Relaxed point defects in Ta3W (Fm-3m)

Each is one defect in a periodic cell, named by the atoms that it adds and removes. Nearby atoms may have rearranged, and its site needn't be the most stable one. Unless it was free, the lattice is the bulk crystal's, which may come from another functional.

Ti in place of one Ta atom (Ta47TiW16), relaxed in r2SCAN:
64
Lattice="-6.5263 6.5263 -6.5263 6.5263 6.5263 -6.5263 6.5263 -6.5263 -6.5263" pbc="T T T"
Ta 4.896 4.896 -14.685
Ta 3.262 3.262 -13.053
W 6.526 3.263 -13.053
W 3.263 6.526 -13.053
Ta 1.631 1.631 -11.421
Ta 4.894 1.631 -11.422
Ta 8.158 1.631 -11.422
Ta 1.631 4.894 -11.422
Ta 4.896 4.896 -11.421
Ta 1.631 8.158 -11.422
W 0 0 -9.809
Ta 3.262 0 -9.791
W 6.526 0 -9.789
Ta 9.791 0 -9.791
Ta 0 3.262 -9.791
W 3.263 3.263 -9.789
Ta 6.526 3.265 -9.788
W 0 6.526 -9.789
Ta 3.265 6.526 -9.788
Ta 0 9.791 -9.791
Ta 1.631 -1.631 -8.158
Ta 4.896 -1.632 -8.157
Ta 8.157 -1.632 -8.157
Ta -1.631 1.631 -8.158
Ta 1.631 1.631 -8.158
Ta 4.896 1.632 -8.157
Ta 8.157 1.632 -8.157
Ta -1.632 4.896 -8.157
Ta 1.632 4.896 -8.157
Ta 4.895 4.895 -8.158
Ta -1.632 8.157 -8.157
Ta 1.632 8.157 -8.157
Ta 3.265 -3.265 -6.526
W 6.526 -3.283 -6.526
Ta 0 0 -6.526
W 3.263 0 -6.526
Ta 6.526 0 -6.526
Ta -3.265 3.265 -6.526
W 0 3.263 -6.526
Ta 3.265 3.265 -6.526
W 6.526 3.283 -6.526
W -3.283 6.526 -6.526
Ta 0 6.526 -6.526
W 3.283 6.526 -6.526
Ta 4.895 -4.895 -4.895
Ta 1.631 -1.631 -4.894
Ta 4.896 -1.632 -4.896
Ta -1.631 1.631 -4.894
Ta 1.631 1.631 -4.894
Ta 4.896 1.632 -4.896
Ta -4.895 4.895 -4.895
Ta -1.632 4.896 -4.896
Ta 1.632 4.896 -4.896
Ta 4.895 4.895 -4.895
W 3.263 -3.263 -3.263
Ta 3.262 0 -3.262
W -3.263 3.263 -3.263
Ta 0 3.262 -3.262
W 3.263 3.263 -3.263
W 0 0 -3.243
Ta 1.631 -1.631 -1.631
Ta -1.631 1.631 -1.631
Ta 1.631 1.631 -1.631
Ti 0 0 0

Ti in place of one W atom (Ta48TiW15), relaxed in r2SCAN:
64
Lattice="-6.5263 6.5263 -6.5263 6.5263 6.5263 -6.5263 6.5263 -6.5263 -6.5263" pbc="T T T"
W 6.523 6.523 -16.316
Ta 4.892 4.892 -14.687
W 6.53 3.263 -13.056
W 3.263 6.53 -13.056
W 9.789 0.003 -13.049
Ta 3.263 3.263 -13.021
W 0.003 9.789 -13.049
Ta 1.611 1.611 -11.441
Ta 4.915 1.611 -11.441
Ta 8.16 1.634 -11.418
Ta 1.611 4.915 -11.441
Ta 4.915 4.915 -11.441
Ta 1.634 8.16 -11.418
Ta 3.263 0.032 -9.789
W 6.53 -0.003 -9.789
Ta 9.789 0 -9.789
Ta 0.032 3.263 -9.789
Ti 3.263 3.263 -9.789
Ta 6.494 3.263 -9.789
W -0.003 6.53 -9.789
Ta 3.263 6.494 -9.789
Ta 0 9.789 -9.789
Ta 1.634 -1.634 -8.16
Ta 4.892 -1.634 -8.16
Ta 8.16 -1.634 -8.16
Ta -1.634 1.634 -8.16
Ta 8.16 1.634 -8.16
Ta -1.634 4.892 -8.16
Ta -1.634 8.16 -8.16
Ta 1.634 8.16 -8.16
Ta 1.611 1.611 -8.138
Ta 4.915 1.611 -8.138
Ta 1.611 4.915 -8.138
Ta 4.915 4.915 -8.138
Ta 3.263 3.263 -6.558
Ta 3.263 -3.263 -6.526
W 6.523 -3.263 -6.53
Ta 0 0 -6.526
W 3.263 -0.003 -6.523
Ta 6.526 0 -6.526
Ta -3.263 3.263 -6.526
W -0.003 3.263 -6.523
W -3.263 6.523 -6.53
Ta 0 6.526 -6.526
Ta 4.892 -4.892 -4.892
Ta 1.634 -1.634 -4.892
Ta 4.892 -1.634 -4.892
Ta -1.634 1.634 -4.892
Ta 1.634 1.634 -4.892
Ta 4.892 1.634 -4.892
Ta -4.892 4.892 -4.892
Ta -1.634 4.892 -4.892
Ta 1.634 4.892 -4.892
Ta 4.892 4.892 -4.892
W 3.263 -3.263 -3.263
W 0.003 0.003 -3.263
Ta 3.263 0 -3.263
W -3.263 3.263 -3.263
Ta 0 3.263 -3.263
W 3.263 3.263 -3.263
Ta 1.634 -1.634 -1.634
Ta -1.634 1.634 -1.634
Ta 1.634 1.634 -1.634
Ta 0 0 0
